Relaxed surfaces of CSe3Th4 (R-3m)

Miller indices refer to the conventional cell with roughly a = 4.0 Å, c = 40.3 Å. A slab's termination, or an adsorbate's site, needn't be the most stable one. Unless it was free, the lattice is the bulk crystal's, which may come from another functional.

A (0001) slab (CSe3Th4), relaxed in r2SCAN with the first 3 atoms held:
8
Lattice="3.9176 0 0 -1.9588 3.3928 0 0 0 28.2942" pbc="T T F"
Se 0 0 12.653
Th 1.959 1.131 14.627
Se 0 2.262 16.569
Th 0 0 7.873
C 1.959 1.131 9.182
Th 0 2.262 10.598
Th 0 0 18.478
Se 1.959 1.131 20.242
